Relaxed crystal structures

Ba2Cu3P4 (Ibam), relaxed in r2SCAN:
{"group": "Ibam", "cell": {"a": 9.343, "b": 12.356, "c": 6.195}, "sites": [["Ba", "8j", 0.2018, 0.3911, 0], ["Cu", "4a", 0, 0, 0.25], ["Cu", "8g", 0, 0.2185, 0.25], ["P", "8j", 0.1325, 0.1215, 0], ["P", "8j", 0.1328, 0.6614, 0]]}

Cu9P4 (Pm-3m), relaxed in r2SCAN:
{"group": "Pm-3m", "cell": {"a": 5.53}, "sites": [["P", "1a", 0, 0, 0], ["P", "3c", 0, 0.5, 0.5], ["Cu", "8g", 0.2407, 0.2407, 0.2407], ["Cu", "1b", 0.5, 0.5, 0.5]]}

Cu5P2 (Ibam), relaxed in r2SCAN:
{"group": "Ibam", "cell": {"a": 5.752, "b": 11.23, "c": 5.365}, "sites": [["P", "8j", 0.2605, 0.1224, 0], ["Cu", "8g", 0, 0.2356, 0.25], ["Cu", "4a", 0, 0, 0.25], ["Cu", "8j", 0.6568, 0.0841, 0]]}

Cu8P (I4/mmm), relaxed in r2SCAN:
{"group": "I4/mmm", "cell": {"a": 7.607, "c": 3.597}, "sites": [["P", "2a", 0, 0, 0], ["Cu", "8h", 0.3342, 0.3342, 0], ["Cu", "8i", 0.333, 0, 0]]}

Cu8P (Cmcm), relaxed in r2SCAN:
{"group": "Cmcm", "cell": {"a": 7.594, "b": 13.282, "c": 4.137}, "sites": [["P", "4c", 0, 0.7799, 0.25], ["Cu", "4c", 0, 0.1125, 0.25], ["Cu", "4c", 0, 0.4463, 0.25], ["Cu", "8g", 0.3355, 0.111, 0.25], ["Cu", "8g", 0.3329, 0.4459, 0.25], ["Cu", "8g", 0.3328, 0.7794, 0.25]]}

Cu8P (Cmcm), relaxed in r2SCAN:
{"group": "Cmcm", "cell": {"a": 7.68, "b": 13.117, "c": 4.142}, "sites": [["Cu", "4c", 0, 0.7786, 0.25], ["P", "4c", 0, 0.1149, 0.25], ["Cu", "4c", 0, 0.4437, 0.25], ["Cu", "8g", 0.3336, 0.1102, 0.25], ["Cu", "8g", 0.3307, 0.4426, 0.25], ["Cu", "8g", 0.3359, 0.7758, 0.25]]}

Cu6P (P4/mmm), relaxed in r2SCAN:
{"group": "P4/mmm", "cell": {"a": 3.797, "c": 5.987}, "sites": [["P", "1a", 0, 0, 0], ["Cu", "4i", 0, 0.5, 0.2225], ["Cu", "1b", 0, 0, 0.5], ["Cu", "1d", 0.5, 0.5, 0.5]]}

Cu9P (Cmmm), relaxed in r2SCAN:
{"group": "Cmmm", "cell": {"a": 3.594, "b": 17.822, "c": 3.612}, "sites": [["P", "2a", 0, 0, 0], ["Cu", "2c", 0.5, 0, 0.5], ["Cu", "4i", 0, 0.4003, 0], ["Cu", "4j", 0, 0.1005, 0.5], ["Cu", "4i", 0, 0.2012, 0], ["Cu", "4j", 0, 0.3003, 0.5]]}

Cu4PS (P4/mmm), relaxed in r2SCAN:
{"group": "P4/mmm", "cell": {"a": 3.835, "c": 5.667}, "sites": [["P", "1a", 0, 0, 0], ["S", "1d", 0.5, 0.5, 0.5], ["Cu", "4i", 0, 0.5, 0.233]]}

Cu4PS (R-3m), relaxed in r2SCAN:
{"group": "R-3m", "cell": {"a": 3.864, "c": 19.318}, "sites": [["P", "3a", 0, 0, 0], ["S", "3b", 0, 0, 0.5], ["Cu", "6c", 0, 0, 0.1187], ["Cu", "6c", 0, 0, 0.3706]]}

Cu6P2S (I4/mmm), relaxed in r2SCAN:
{"group": "I4/mmm", "cell": {"a": 3.827, "c": 16.902}, "sites": [["S", "2a", 0, 0, 0], ["P", "4e", 0, 0, 0.3317], ["Cu", "8g", 0, 0.5, 0.0902], ["Cu", "4d", 0, 0.5, 0.25]]}

Cu6P2Se (I4/mmm), relaxed in r2SCAN:
{"group": "I4/mmm", "cell": {"a": 3.847, "c": 17.471}, "sites": [["Se", "2a", 0, 0, 0], ["P", "4e", 0, 0, 0.329], ["Cu", "8g", 0, 0.5, 0.097], ["Cu", "4d", 0, 0.5, 0.25]]}

Cu6P2S (Immm), relaxed in r2SCAN:
{"group": "Immm", "cell": {"a": 3.878, "b": 11.603, "c": 5.513}, "sites": [["S", "2a", 0, 0, 0], ["P", "4g", 0, 0.3327, 0], ["Cu", "4j", 0.5, 0, 0.2667], ["Cu", "8l", 0, 0.1737, 0.2613]]}

Cu6P2S (P-3m1), relaxed in r2SCAN:
{"group": "P-3m1", "cell": {"a": 3.856, "c": 9.604}, "sites": [["S", "1a", 0, 0, 0], ["P", "2d", "1/3", "2/3", 0.3352], ["Cu", "2d", "1/3", "2/3", 0.0967], ["Cu", "2c", 0, 0, 0.2609], ["Cu", "2d", "1/3", "2/3", 0.5811]]}
